Relaxed point defects in LiMg2Al9Te4Sb8 (I222)

Each is one defect in a periodic cell, named by the atoms that it adds and removes. Nearby atoms may have rearranged, and its site needn't be the most stable one. Unless it was free, the lattice is the bulk crystal's, which may come from another functional.

Sb in place of one Li atom (Al18LiMg4Sb17Te8, charge -1, atomic moments summing to 0.4 μB), loosely relaxed in r2SCAN+rVV10:
48
Lattice="-6.1471 -9.432 -3.0931 6.1471 -9.432 -3.0931 0 0 12.3723" pbc="T T T"
Sb 0.215 -18.192 -4.665
Al -0.209 -15.866 -3.178
Al 2.887 -12.823 -3.168
Al -3.076 -12.605 -3.176
Sb 1.548 -7.873 -1.657
Te 4.471 -11.355 -1.593
Sb -1.573 -11.035 -1.639
Sb 1.338 -14.26 -1.528
Te -3.841 -6.931 -1.297
Mg -3.252 -9.462 -0.141
Al -0.041 -12.541 -0.013
Mg 3.122 -9.457 -0.047
Al -0.02 -6.403 -0.046
Sb 1.524 -4.769 1.441
Sb -1.584 -14.146 1.483
Te -4.741 -11.189 1.491
Sb 1.478 -10.986 1.551
Sb -1.57 -7.935 1.576
Te 4.517 -7.798 1.706
Al -3.053 -12.609 3.035
Al 3.02 -12.565 3.011
Al -3.098 -6.291 3.028
Al -0.072 -3.363 3.025
Al -0.013 -15.603 3.059
Al -0.015 -9.442 3.122
Al 2.947 -6.254 3.125
Sb 1.556 -14.094 4.592
Te 4.695 -11.139 4.594
Sb -1.575 -11.045 4.58
Sb 1.548 -7.886 4.628
Te -4.714 -7.775 4.601
Sb -1.601 -4.788 4.651
Al 0.01 -6.352 6.118
Li -0.004 -0.041 6.142
Al -0.019 -12.571 6.154
Mg -3.169 -9.479 6.183
Mg 3.184 -9.449 6.234
Sb -1.585 -14.174 7.637
Sb -1.445 -7.928 7.644
Sb 1.546 -4.736 7.62
Sb 1.527 -11.076 7.737
Te -4.761 -11.008 7.843
Te 4.813 -7.782 7.809
Al -2.709 -6.06 8.932
Al 3.039 -6.284 9.182
Al 0.016 -9.486 9.254
Al 0.156 -3.172 9.256
Sb -1.394 -4.638 10.792

Sb in place of one Li atom (Al18LiMg4Sb17Te8, charge -3, atomic moments summing to 0.3 μB), relaxed in r2SCAN+rVV10:
48
Lattice="-6.1471 -9.432 -3.0931 6.1471 -9.432 -3.0931 0 0 12.3723" pbc="T T T"
Sb 0.203 -18.219 -4.411
Al 2.917 -12.908 -3.157
Al -3.069 -12.588 -3.167
Al -0.144 -15.943 -3.092
Al 0.022 -9.528 -3.106
Sb 1.574 -7.907 -1.656
Te 4.487 -11.428 -1.596
Sb -1.625 -10.987 -1.59
Sb 1.334 -14.279 -1.512
Te -3.844 -6.84 -1.519
Mg -3.435 -9.369 -0.155
Mg 3.283 -9.417 -0.094
Al -0.021 -6.414 -0.073
Al -0.051 -12.524 -0.04
Sb 1.507 -4.769 1.434
Sb -1.598 -14.127 1.463
Te -4.691 -11.263 1.542
Sb 1.499 -10.924 1.462
Sb -1.62 -7.933 1.524
Te 4.463 -7.768 1.8
Al -0.042 -15.608 3.009
Al 2.987 -12.52 2.98
Al -3.074 -6.278 3.034
Al -3.045 -12.665 3.095
Al -0.044 -9.449 3.063
Al -0.068 -3.38 3.052
Al 2.893 -6.231 3.154
Sb 1.521 -14.068 4.524
Sb -1.563 -11.056 4.594
Te 4.684 -11.137 4.594
Sb 1.481 -7.89 4.605
Te -4.699 -7.793 4.581
Sb -1.603 -4.788 4.694
Li -0.002 -0.059 6.093
Al -0.018 -12.603 6.173
Mg -3.164 -9.484 6.187
Mg 3.139 -9.436 6.199
Al 0.001 -6.361 6.168
Sb -1.424 -7.972 7.648
Sb -1.556 -14.207 7.7
Te 4.786 -7.779 7.722
Sb 1.541 -4.763 7.677
Sb 1.555 -11.119 7.76
Te -4.756 -10.928 7.914
Al -2.604 -5.934 8.773
Al 3.082 -6.309 9.199
Al 0.19 -3.123 9.294
Sb -1.367 -4.635 10.773

Li in place of one Te atom (Al18Li3Mg4Sb16Te7, charge +1), relaxed in r2SCAN+rVV10:
48
Lattice="-6.1471 -9.432 -3.0931 6.1471 -9.432 -3.0931 0 0 12.3723" pbc="T T T"
Al 0.393 -15.738 -3.326
Al -2.911 -12.607 -3.06
Al 0.057 -9.347 -3.032
Al 3.051 -12.536 -2.923
Li -5.682 -8.845 -2.624
Sb -1.548 -10.893 -1.56
Sb 1.541 -14.114 -1.472
Te 4.819 -10.976 -1.502
Sb 1.596 -7.777 -1.537
Sb -1.536 -4.675 -1.376
Mg -3.185 -9.17 -0.067
Al -0.014 -12.456 0.032
Li 0.025 -18.818 0.059
Mg 3.166 -9.345 0.104
Al 0.071 -6.276 0.068
Sb -1.504 -14.097 1.543
Te 4.866 -7.67 1.517
Sb 1.638 -4.68 1.534
Te -4.626 -11.013 1.565
Sb 1.57 -10.989 1.647
Sb -1.543 -7.743 1.617
Al -2.981 -12.518 3.094
Al -0.023 -9.4 3.08
Al 3.151 -6.228 3.068
Al 0.096 -3.225 3.141
Al 0.076 -15.521 3.15
Al 3.067 -12.548 3.21
Al -2.995 -6.152 3.173
Sb 1.49 -7.75 4.535
Sb -1.501 -10.955 4.651
Te -4.638 -7.673 4.673
Sb 1.607 -14.122 4.816
Te 4.735 -11.076 4.761
Sb -1.508 -4.623 4.766
Al 0.064 -12.456 6.229
Mg -3.085 -9.372 6.245
Mg 3.049 -9.249 6.155
Al -0.021 -6.285 6.249
Sb -1.38 -14.145 7.728
Sb 1.64 -4.733 7.669
Te -4.641 -11.125 7.81
Te 4.823 -7.762 7.842
Sb 1.62 -10.927 7.85
Sb -1.577 -7.786 7.921
Li 4.808 -10.807 7.972
Al 3.132 -6.216 9.328
Al 0.086 -3.349 9.289
Al -3.127 -6.284 9.545

Li in place of one Te atom (Al18Li3Mg4Sb16Te7, charge +3), relaxed in r2SCAN+rVV10:
48
Lattice="-6.1471 -9.432 -3.0931 6.1471 -9.432 -3.0931 0 0 12.3723" pbc="T T T"
Al -3.042 -12.621 -3.062
Al 0.094 -9.422 -3.05
Al 3.061 -12.577 -2.965
Al -0.33 -15.214 -2.641
Sb -1.461 -11.058 -1.651
Te 4.763 -11.138 -1.451
Sb 1.593 -7.879 -1.536
Sb 1.639 -14.12 -1.367
Sb -1.487 -4.714 -1.362
Al 0.058 -6.398 0.038
Al 0.035 -12.494 0.062
Mg 3.165 -9.443 0.051
Mg -2.897 -9.754 0.225
Sb -1.535 -14.108 1.511
Sb 1.595 -4.785 1.508
Te -4.712 -11.202 1.636
Sb 1.555 -10.982 1.646
Sb -1.566 -7.827 1.596
Te 4.724 -7.771 1.666
Al 0.048 -15.548 3.052
Al -2.994 -12.625 3.148
Al 3.12 -12.543 3.095
Al -0.032 -9.438 3.102
Al 3.046 -6.267 3.148
Al 0.054 -3.37 3.12
Li -6.081 -9.476 3.164
Al -3.004 -6.316 3.205
Sb -1.506 -11.021 4.642
Sb 1.515 -7.862 4.574
Sb 1.589 -14.09 4.703
Te 4.761 -11.162 4.699
Te -4.68 -7.76 4.67
Sb -1.524 -4.755 4.741
Mg 3.115 -9.418 6.104
Al 0.1 -12.435 6.241
Mg -3.115 -9.445 6.197
Al 0.043 -6.362 6.185
Li 0.319 -15.964 6.394
Sb -1.514 -14.132 7.644
Sb 1.595 -4.791 7.684
Te -4.629 -11.152 7.769
Sb 1.655 -10.978 7.847
Sb -1.458 -7.923 7.773
Te 4.764 -7.734 7.756
Li 5.209 -10.36 8.438
Al -2.567 -5.944 8.986
Al 3.023 -6.32 9.279
Al 0.105 -3.348 9.312

Li in place of one Te atom (Al18Li3Mg4Sb16Te7, charge -1), relaxed in r2SCAN+rVV10:
48
Lattice="-6.1471 -9.432 -3.0931 6.1471 -9.432 -3.0931 0 0 12.3723" pbc="T T T"
Sb -1.372 -14.269 -4.529
Al 3.029 -12.679 -3.074
Al -0.005 -9.454 -3.09
Al -2.91 -12.629 -3.041
Al 0.249 -16.082 -2.942
Sb 1.545 -7.851 -1.59
Sb 1.449 -14.114 -1.479
Te 4.691 -11.151 -1.538
Sb -1.733 -10.78 -1.53
Sb -1.573 -4.811 -1.505
Mg -3.614 -8.464 -0.592
Al -0.125 -12.425 -0.04
Mg 3.118 -9.43 0.03
Al 0.008 -6.341 0.028
Te -4.571 -11.008 1.417
Sb -1.563 -14.123 1.503
Sb -1.688 -7.828 1.495
Sb 1.583 -4.736 1.506
Sb 1.492 -11.019 1.587
Te 4.611 -7.836 1.744
Al -3.057 -12.54 3.03
Al -0.099 -9.428 3.023
Al 0.072 -15.502 3.104
Al 3.02 -12.591 3.122
Li -6.053 -9.513 3.12
Al 3.009 -6.277 3.132
Al -3.028 -6.166 3.105
Al 0.072 -3.252 3.137
Sb -1.501 -11.073 4.6
Sb 1.48 -7.883 4.557
Te -4.651 -7.707 4.648
Te 4.707 -11.14 4.666
Sb -1.512 -4.69 4.727
Sb 1.685 -14.214 4.79
Al 0.047 -12.605 6.216
Mg -3.048 -9.436 6.18
Mg 3.095 -9.437 6.199
Al 0.05 -6.339 6.169
Li 0.449 -16.221 6.724
Te -4.583 -11.252 7.69
Sb -1.434 -7.85 7.718
Sb 1.599 -4.738 7.656
Sb 1.552 -11.04 7.816
Te 4.779 -7.725 7.816
Al -0.013 -3.379 9.278
Al -3.022 -6.645 9.45
Al 3.072 -6.201 9.352
Li 0.067 -0.239 12.292

Li in place of one Te atom (Al18Li3Mg4Sb16Te7, charge -3), relaxed in r2SCAN+rVV10:
48
Lattice="-6.1471 -9.432 -3.0931 6.1471 -9.432 -3.0931 0 0 12.3723" pbc="T T T"
Sb -1.393 -14.222 -4.54
Al 0.435 -15.917 -3.123
Al -2.978 -12.594 -3.121
Al -0.013 -9.462 -3.07
Al 3.023 -12.693 -3.045
Sb 1.551 -7.863 -1.56
Te 4.669 -11.185 -1.532
Sb -1.72 -10.843 -1.533
Sb -1.546 -4.77 -1.505
Sb 1.466 -14.093 -1.416
Mg -3.896 -8.773 -0.824
Al -0.087 -12.424 -0.038
Al -0.022 -6.352 0.038
Mg 3.195 -9.389 0.053
Li 0.166 -0.264 0.12
Te -4.58 -11.033 1.435
Sb -1.784 -7.884 1.392
Sb -1.547 -14.108 1.53
Sb 1.576 -4.734 1.499
Sb 1.5 -10.965 1.561
Te 4.717 -7.729 1.661
Al -0.121 -9.375 2.97
Al 0.072 -15.503 3.148
Al 2.967 -12.61 3.096
Al -3.064 -12.542 3.064
Li -6.08 -9.476 3.094
Al 3.062 -6.27 3.104
Al -3.012 -6.202 3.076
Al 0.062 -3.269 3.139
Sb 1.497 -7.871 4.531
Te 4.698 -11.152 4.627
Sb -1.496 -11.022 4.597
Te -4.645 -7.703 4.672
Sb -1.517 -4.721 4.726
Sb 1.681 -14.206 4.828
Al 0.028 -12.583 6.211
Mg -3.005 -9.38 6.229
Mg 3.112 -9.441 6.19
Al 0.058 -6.353 6.19
Li 0.512 -16.516 6.778
Te -4.652 -11.138 7.657
Sb 1.614 -4.751 7.671
Sb 1.561 -11.037 7.819
Sb -1.454 -7.777 7.816
Te 4.783 -7.763 7.836
Al 0.014 -3.346 9.274
Al 3.085 -6.212 9.373
Al -3.116 -6.597 9.607

Li in place of one Te atom (Al18Li3Mg4Sb16Te7, charge -2, atomic moments summing to 0.3 μB), loosely relaxed in r2SCAN+rVV10:
48
Lattice="-6.1471 -9.432 -3.0931 6.1471 -9.432 -3.0931 0 0 12.3723" pbc="T T T"
Sb -1.385 -14.252 -4.535
Al 3.027 -12.691 -3.06
Al -2.94 -12.614 -3.075
Al -0.01 -9.468 -3.082
Al 0.334 -16.009 -2.996
Li -5.943 -9.621 -2.998
Te 4.692 -11.167 -1.558
Sb 1.546 -7.862 -1.579
Sb -1.732 -10.809 -1.526
Sb -1.559 -4.791 -1.512
Sb 1.453 -14.093 -1.435
Mg -3.783 -8.599 -0.729
Al -0.108 -12.417 -0.031
Mg 3.161 -9.423 0.025
Al -0.016 -6.353 0.026
Te -4.578 -11.034 1.424
Sb -1.758 -7.867 1.425
Sb -1.556 -14.122 1.514
Sb 1.576 -4.743 1.496
Sb 1.499 -10.988 1.577
Te 4.655 -7.791 1.704
Al -3.063 -12.549 3.044
Al -0.118 -9.396 2.989
Al 0.063 -15.517 3.127
Al 2.999 -12.598 3.108
Li -6.068 -9.504 3.104
Al 3.029 -6.276 3.118
Al -3.026 -6.19 3.086
Al 0.06 -3.262 3.127
Sb 1.481 -7.878 4.546
Sb -1.497 -11.055 4.59
Te 4.704 -11.15 4.65
Te -4.653 -7.713 4.656
Sb -1.518 -4.709 4.72
Sb 1.683 -14.215 4.797
Al 0.038 -12.598 6.21
Mg -3.03 -9.42 6.196
Mg 3.105 -9.436 6.198
Al 0.053 -6.341 6.182
Li 0.478 -16.26 6.759
Te -4.613 -11.192 7.691
Sb 1.605 -4.742 7.671
Sb 1.557 -11.045 7.814
Sb -1.442 -7.825 7.756
Te 4.791 -7.762 7.84
Al 0.007 -3.355 9.289
Al 3.081 -6.217 9.358
Al -3.053 -6.626 9.509

Li in place of one Sb atom (Al18Li3Mg4Sb15Te8, charge +2), relaxed in r2SCAN+rVV10:
48
Lattice="-6.1471 -9.432 -3.0931 6.1471 -9.432 -3.0931 0 0 12.3723" pbc="T T T"
Al -0.013 -15.551 -3.143
Al 2.973 -12.577 -3.056
Al -3.026 -12.468 -3.083
Li -6.083 -9.395 -3.035
Sb 1.533 -7.914 -1.664
Te 4.673 -11.112 -1.596
Sb 1.521 -14.156 -1.5
Sb -1.606 -10.86 -1.406
Te -4.587 -7.781 -1.407
Al 0.206 -6.088 -0.363
Al -0.072 -12.58 -0.03
Mg 3.133 -9.425 -0.007
Mg -2.829 -8.968 0.509
Sb -1.604 -14.174 1.47
Te -4.639 -11.062 1.494
Sb 1.558 -11.116 1.502
Te 4.712 -7.755 1.519
Sb 1.545 -4.716 1.492
Li -0.239 -6.689 2.693
Al -3.091 -6.547 2.825
Al -3.119 -12.641 3.001
Al 3.071 -6.318 3.011
Al -0.04 -15.607 3.063
Al 2.99 -12.739 3.067
Al -0.035 -3.237 3.086
Al 0.214 -9.838 3.33
Te 4.631 -11.204 4.548
Sb -1.626 -4.859 4.529
Sb -1.674 -11.092 4.605
Sb 1.491 -7.869 4.553
Te -4.753 -7.772 4.573
Sb 1.488 -14.188 4.698
Al -0.038 -12.551 6.179
Mg 3.119 -9.507 6.186
Mg -3.204 -9.416 6.171
Al -0.097 -6.368 6.175
Li -0.038 -0.074 6.162
Sb 1.489 -4.766 7.616
Sb -1.617 -14.101 7.691
Te -4.754 -11.142 7.72
Te 4.673 -7.765 7.744
Sb 1.469 -11.021 7.772
Sb -1.602 -7.879 7.771
Al 3.017 -6.234 9.217
Al -0.029 -3.304 9.225
Al -0.085 -9.467 9.261
Al -3.094 -6.318 9.291
Sb -1.658 -4.691 10.833

Li in place of one Sb atom (Al18Li3Mg4Sb15Te8, charge +4), relaxed in r2SCAN+rVV10:
48
Lattice="-6.1471 -9.432 -3.0931 6.1471 -9.432 -3.0931 0 0 12.3723" pbc="T T T"
Al -3.015 -12.567 -3.214
Al -0.076 -15.58 -3.146
Al 3.042 -12.518 -3.1
Sb 1.568 -7.956 -1.68
Sb 1.498 -14.099 -1.616
Te 4.691 -11.087 -1.596
Sb -1.506 -11.049 -1.62
Te -4.678 -7.695 -1.536
Al 0.367 -5.999 -0.505
Mg -3.417 -9.733 -0.262
Al -0.068 -12.602 -0.017
Mg 3.151 -9.419 0.011
Sb -1.589 -14.197 1.464
Sb 1.581 -11.134 1.482
Te 4.723 -7.764 1.532
Sb 1.579 -4.72 1.481
Te -4.77 -11.198 1.575
Li -0.162 -6.452 2.861
Al -3.078 -12.695 3.015
Li 6.092 -9.473 3.045
Al 3.086 -6.33 3.011
Al -0.079 -3.27 3.03
Al -0.092 -15.591 3.145
Al 3.003 -12.647 3.148
Al 0.298 -9.942 3.381
Al -3.56 -5.896 3.468
Sb 1.491 -7.887 4.519
Te 4.674 -11.155 4.57
Sb -1.674 -11.09 4.587
Sb 1.505 -14.165 4.701
Te -4.824 -7.793 4.659
Sb -1.534 -4.794 4.709
Al -0.043 -12.564 6.176
Mg 3.115 -9.509 6.165
Mg -3.165 -9.44 6.194
Al -0.025 -6.453 6.24
Sb -1.613 -14.175 7.609
Sb 1.518 -4.79 7.627
Te -4.745 -11.156 7.703
Sb 1.481 -11.034 7.734
Te 4.658 -7.812 7.722
Sb -1.599 -7.892 7.781
Al -0.042 -9.46 9.211
Al 3.027 -6.314 9.178
Al -0.015 -3.309 9.206
Li -6.098 -9.403 9.258
Al -3.05 -6.28 9.26
Sb -1.629 -4.692 10.832

Li in place of one Sb atom (Al18Li3Mg4Sb15Te8, charge -2), loosely relaxed in r2SCAN+rVV10:
48
Lattice="-6.1471 -9.432 -3.0931 6.1471 -9.432 -3.0931 0 0 12.3723" pbc="T T T"
Li 0.059 -18.756 -6.077
Al -3.025 -12.53 -3.05
Al -0.096 -9.449 -3.044
Al -0.134 -15.246 -2.778
Al 2.77 -12.449 -2.818
Sb -1.238 -11.313 -1.497
Te 4.691 -11.003 -1.501
Sb 1.429 -7.822 -1.538
Te -4.69 -7.607 -1.356
Sb -1.657 -4.57 -1.384
Al 1.111 -13.59 -1.098
Mg -2.885 -9.511 -0.051
Li 0.019 -18.815 -0.029
Mg 2.985 -9.445 0.116
Al -0.082 -6.269 0.06
Li -3.433 -5.939 0.429
Sb -1.417 -14.089 1.333
Sb 1.353 -11.236 1.41
Te -4.648 -11.1 1.517
Sb 1.522 -4.693 1.526
Te 4.582 -7.714 1.597
Sb -1.666 -7.705 1.725
Al -2.965 -12.646 2.985
Al -0.021 -9.486 3.001
Al -0.128 -15.516 3.139
Al 2.956 -12.486 3.105
Al -0.056 -3.256 3.12
Al 2.99 -6.237 3.187
Al -3.392 -5.93 3.222
Te 4.678 -11.063 4.649
Sb -1.587 -10.994 4.573
Sb 1.426 -7.866 4.588
Sb 1.491 -14.069 4.724
Te -4.773 -7.711 4.742
Sb -1.599 -4.683 4.78
Al -0.053 -12.472 6.223
Mg -3.13 -9.392 6.208
Mg 3.1 -9.351 6.186
Al -0.074 -6.344 6.227
Sb -1.633 -14.102 7.681
Sb 1.523 -4.709 7.658
Te -4.722 -11.072 7.78
Sb 1.499 -10.91 7.761
Te 4.64 -7.714 7.848
Sb -1.627 -7.796 7.88
Al 2.94 -6.236 9.321
Al -0.029 -3.233 9.301
Al -3.106 -6.158 9.37

Li in place of one Sb atom (Al18Li3Mg4Sb15Te8, charge -4), loosely relaxed in r2SCAN+rVV10:
48
Lattice="-6.1471 -9.432 -3.0931 6.1471 -9.432 -3.0931 0 0 12.3723" pbc="T T T"
Sb -1.404 -14.218 -4.539
Al -2.964 -12.618 -3.105
Al -0.004 -9.463 -3.103
Al 2.47 -12.951 -2.514
Al 0.472 -14.836 -2.294
Te 4.62 -11.145 -1.561
Sb 1.538 -7.856 -1.585
Te -4.647 -7.755 -1.594
Sb -1.452 -11.082 -1.536
Sb -1.627 -4.644 -1.414
Al 2.414 -14.895 -0.468
Al 0.379 -12.897 -0.39
Li -0.04 -18.788 0.048
Mg -2.986 -9.399 -0.008
Al -0.028 -6.35 0.002
Li 0.027 -0.05 0.031
Mg 3.168 -9.398 0.083
Li -3.214 -6.295 0.095
Sb -1.514 -14.079 1.433
Sb 1.476 -11.101 1.491
Sb 1.548 -4.714 1.507
Te -4.693 -11.083 1.555
Te 4.727 -7.632 1.571
Sb -1.604 -7.687 1.729
Al -0.039 -9.467 2.981
Al -0.045 -15.566 3.096
Al -3.026 -12.604 3.051
Al 3.014 -12.606 3.064
Al 3.052 -6.287 3.102
Al -0.06 -3.259 3.1
Sb -1.558 -10.999 4.594
Sb 1.501 -7.904 4.558
Te -4.725 -7.639 4.639
Sb -1.695 -4.771 4.576
Sb 1.526 -14.11 4.721
Te 4.661 -11.135 4.653
Mg -3.181 -9.361 6.142
Al -0.071 -6.331 6.079
Al -0.035 -12.513 6.268
Mg 3.053 -9.461 6.259
Sb 1.538 -4.775 7.643
Te -4.682 -11.167 7.71
Sb -1.525 -7.844 7.756
Te 4.663 -7.727 7.792
Sb 1.581 -11.108 7.9
Al -3.008 -6.269 9.297
Al -0.026 -3.344 9.274
Al 3.071 -6.193 9.362

Li in place of one Sb atom (Al18Li3Mg4Sb15Te8, charge +1, atomic moments summing to 0.4 μB), relaxed in r2SCAN+rVV10:
48
Lattice="-6.1471 -9.432 -3.0931 6.1471 -9.432 -3.0931 0 0 12.3723" pbc="T T T"
Al -0.014 -15.544 -3.141
Al 3.009 -12.61 -3.09
Al -0.048 -9.485 -3.103
Al -3.07 -12.498 -3.036
Li -6.047 -9.386 -3.012
Sb 1.542 -7.89 -1.688
Te 4.689 -11.135 -1.6
Sb 1.504 -14.123 -1.499
Sb -1.588 -4.729 -1.521
Sb -1.629 -10.819 -1.402
Te -4.537 -7.756 -1.37
Al -0.096 -6.478 -0.158
Mg 3.138 -9.413 -0.056
Al -0.094 -12.542 -0.036
Mg -2.49 -8.588 0.513
Te -4.573 -11.035 1.393
Sb 1.464 -4.802 1.409
Sb -1.613 -14.17 1.456
Sb 1.58 -11.11 1.492
Te 4.709 -7.756 1.517
Li -0.379 -6.802 2.665
Al -3.179 -6.52 2.902
Al -3.138 -12.611 2.958
Al 3.04 -6.284 2.972
Al -0.075 -15.604 3.076
Al 3.001 -12.734 3.067
Al 0.009 -3.272 3.072
Al 0.256 -9.859 3.345
Te 4.646 -11.196 4.546
Sb 1.487 -7.851 4.54
Sb -1.622 -4.854 4.54
Sb -1.675 -11.085 4.586
Te -4.811 -7.792 4.618
Sb 1.478 -14.184 4.687
Li 0.002 -0.113 6.099
Al -0.048 -12.554 6.175
Mg 3.115 -9.495 6.178
Mg -3.177 -9.4 6.18
Al -0.098 -6.364 6.185
Sb 1.497 -4.743 7.601
Sb -1.63 -14.09 7.699
Te -4.737 -11.135 7.712
Sb 1.484 -11.043 7.755
Sb -1.588 -7.873 7.794
Te 4.665 -7.763 7.764
Al 2.998 -6.224 9.224
Al -0.025 -3.311 9.239
Al -3.084 -6.277 9.3

Li in place of one Sb atom (Al18Li3Mg4Sb15Te8, charge -1, atomic moments summing to 0.5 μB), loosely relaxed in r2SCAN+rVV10:
48
Lattice="-6.1471 -9.432 -3.0931 6.1471 -9.432 -3.0931 0 0 12.3723" pbc="T T T"
Li 0.011 -18.767 -6.08
Al -3.034 -12.533 -3.068
Al -0.092 -9.452 -3.027
Al 2.796 -12.488 -2.869
Al -0.149 -15.271 -2.838
Sb -1.236 -11.353 -1.491
Te 4.64 -11.044 -1.489
Sb 1.43 -7.826 -1.531
Te -4.697 -7.633 -1.366
Sb -1.645 -4.592 -1.396
Al 1.058 -13.61 -1.122
Li 0.017 -18.807 -0.012
Mg -2.883 -9.518 -0.041
Mg 2.963 -9.456 0.112
Al -0.078 -6.273 0.064
Li -3.431 -5.964 0.408
Sb -1.407 -14.041 1.358
Sb 1.323 -11.261 1.45
Te -4.665 -11.082 1.516
Sb 1.518 -4.682 1.519
Te 4.587 -7.725 1.586
Sb -1.666 -7.695 1.728
Al -2.98 -12.586 3.002
Al -0.017 -9.444 3.024
Al -0.078 -15.499 3.139
Al 2.975 -12.499 3.132
Al 3.022 -6.207 3.134
Al -0.052 -3.262 3.129
Al -3.373 -5.908 3.224
Sb -1.585 -10.959 4.589
Sb 1.483 -7.837 4.601
Sb 1.506 -14.067 4.744
Te 4.68 -11.059 4.66
Te -4.762 -7.689 4.725
Sb -1.588 -4.683 4.79
Al -0.065 -12.473 6.209
Mg -3.146 -9.375 6.225
Mg 3.107 -9.366 6.208
Al -0.062 -6.345 6.23
Sb -1.647 -14.1 7.661
Sb 1.533 -4.702 7.658
Te -4.735 -11.067 7.792
Sb 1.476 -10.932 7.78
Te 4.64 -7.693 7.821
Sb -1.611 -7.806 7.886
Al 2.939 -6.245 9.305
Al -0.02 -3.23 9.301
Al -3.105 -6.181 9.372

Li in place of one Sb atom (Al18Li3Mg4Sb15Te8, charge -3, atomic moments summing to 0.4 μB), loosely relaxed in r2SCAN+rVV10:
48
Lattice="-6.1471 -9.432 -3.0931 6.1471 -9.432 -3.0931 0 0 12.3723" pbc="T T T"
Sb -1.432 -14.21 -4.556
Al -2.974 -12.614 -3.104
Al 2.355 -12.907 -2.521
Al 0.444 -14.914 -2.388
Te 4.55 -11.204 -1.559
Te -4.669 -7.774 -1.591
Sb 1.528 -7.848 -1.589
Sb -1.416 -11.114 -1.541
Sb -1.663 -4.649 -1.39
Al 2.442 -15.087 -0.363
Al 0.516 -12.828 -0.392
Li -0.036 -18.805 0.033
Mg -2.99 -9.435 -0.032
Al -0.032 -6.338 0.002
Li -0.041 -0.068 0.049
Mg 3.185 -9.362 0.068
Li -3.218 -6.329 0.091
Sb -1.444 -14.063 1.385
Te -4.696 -11.096 1.534
Sb 1.506 -11.042 1.526
Sb 1.543 -4.714 1.502
Te 4.763 -7.596 1.571
Sb -1.611 -7.711 1.707
Al -2.996 -12.585 3.017
Al -0.031 -9.435 3.03
Al -0.032 -15.555 3.092
Al 3.021 -12.596 3.077
Al 3.067 -6.257 3.098
Al -0.072 -3.276 3.095
Sb -1.556 -10.994 4.595
Sb 1.524 -7.873 4.578
Te -4.72 -7.657 4.635
Sb -1.693 -4.775 4.593
Sb 1.526 -14.104 4.72
Te 4.667 -11.132 4.66
Al -0.058 -6.312 6.101
Mg -3.167 -9.372 6.159
Al -0.044 -12.517 6.257
Mg 3.063 -9.459 6.26
Sb 1.554 -4.745 7.645
Te -4.694 -11.146 7.734
Sb -1.528 -7.825 7.759
Te 4.667 -7.722 7.78
Sb 1.553 -11.094 7.885
Al -0.021 -9.446 9.266
Al -3.031 -6.271 9.301
Al 3.063 -6.201 9.344
Al -0.03 -3.323 9.297

Mg in place of one Te atom (Al18Li2Mg5Sb16Te7, charge -2), loosely relaxed in r2SCAN+rVV10:
48
Lattice="-6.1471 -9.432 -3.0931 6.1471 -9.432 -3.0931 0 0 12.3723" pbc="T T T"
Mg 0.852 -16.872 -5.286
Sb -1.529 -14.038 -4.564
Al 0.066 -15.709 -3.084
Al 2.971 -12.708 -3.087
Al -3.085 -12.48 -3.128
Al 0.018 -9.436 -3.078
Sb -1.618 -10.9 -1.559
Sb 1.553 -7.816 -1.587
Te 4.56 -11.267 -1.479
Sb -1.544 -4.752 -1.512
Sb 1.452 -14.122 -1.449
Mg -3.727 -9.229 -0.604
Al -0.053 -12.455 -0.026
Mg 3.17 -9.351 0.012
Al -0.041 -6.356 0.024
Li 0.097 -0.502 0.199
Sb -1.774 -7.899 1.413
Sb -1.542 -14.116 1.522
Te -4.64 -11.105 1.486
Sb 1.486 -10.912 1.519
Sb 1.548 -4.715 1.475
Te 4.675 -7.736 1.679
Al 2.985 -12.508 3.03
Al -0.11 -9.371 2.987
Al -3.037 -12.559 3.069
Li -6.069 -9.455 3.1
Al -3.032 -6.22 3.07
Al 3.035 -6.236 3.095
Al 0.015 -3.32 3.136
Al 0.089 -15.472 3.155
Sb 1.522 -7.865 4.534
Te 4.698 -11.103 4.616
Sb -1.507 -11.006 4.584
Sb 1.687 -14.06 4.729
Te -4.675 -7.689 4.667
Sb -1.549 -4.739 4.73
Al 0.033 -12.522 6.202
Mg -3.032 -9.367 6.189
Mg 3.185 -9.375 6.238
Al 0.065 -6.35 6.164
Te -4.718 -11.083 7.606
Sb 1.599 -4.743 7.654
Sb 1.581 -10.993 7.801
Sb -1.424 -7.81 7.758
Te 4.898 -7.701 7.98
Al -0.01 -3.33 9.237
Al -3.026 -6.405 9.346
Al 3.079 -6.155 9.37

Mg in place of one Te atom (Al18Li2Mg5Sb16Te7, charge -4), loosely relaxed in r2SCAN+rVV10:
48
Lattice="-6.1471 -9.432 -3.0931 6.1471 -9.432 -3.0931 0 0 12.3723" pbc="T T T"
Sb -1.334 -14.286 -4.54
Al 1.068 -16.047 -3.256
Al -2.971 -12.65 -3.186
Al 3.044 -12.636 -2.982
Sb -1.685 -10.91 -1.581
Sb 1.538 -7.842 -1.571
Sb -1.53 -4.674 -1.465
Sb 1.492 -14.082 -1.409
Te 4.655 -11.129 -1.434
Mg -3.759 -8.997 -0.77
Al -0.072 -12.415 -0.023
Al -0.038 -6.332 0.036
Mg 3.168 -9.305 0.13
Sb -1.756 -7.927 1.386
Sb -1.548 -14.071 1.522
Te -4.587 -11.035 1.463
Sb 1.577 -4.731 1.504
Sb 1.47 -10.929 1.588
Te 4.747 -7.637 1.621
Li -6.128 -9.407 3.05
Al -0.097 -9.313 3.024
Al -2.99 -6.216 3.043
Al 0.094 -15.461 3.117
Al 2.914 -12.659 3.06
Al -3.032 -12.511 3.092
Al 3.08 -6.284 3.104
Al 0.072 -3.285 3.15
Te 4.663 -11.143 4.544
Sb -1.49 -10.975 4.632
Sb 1.496 -7.82 4.591
Te -4.642 -7.699 4.653
Sb -1.516 -4.735 4.704
Sb 1.705 -14.257 4.864
Mg 3.015 -9.53 6.104
Al 0.006 -12.617 6.197
Al 0.01 -6.347 6.248
Mg -2.979 -9.304 6.264
Mg 0.377 -16.654 6.675
Te -4.639 -11.099 7.636
Te 4.571 -7.704 7.626
Sb 1.576 -4.69 7.677
Sb 1.534 -11.054 7.836
Sb -1.548 -7.68 7.944
Al -0.037 -9.42 9.273
Al -0.012 -3.264 9.258
Al 3.046 -6.147 9.377
Al -3.18 -6.66 10.057
Li -0.174 -0.342 12.215
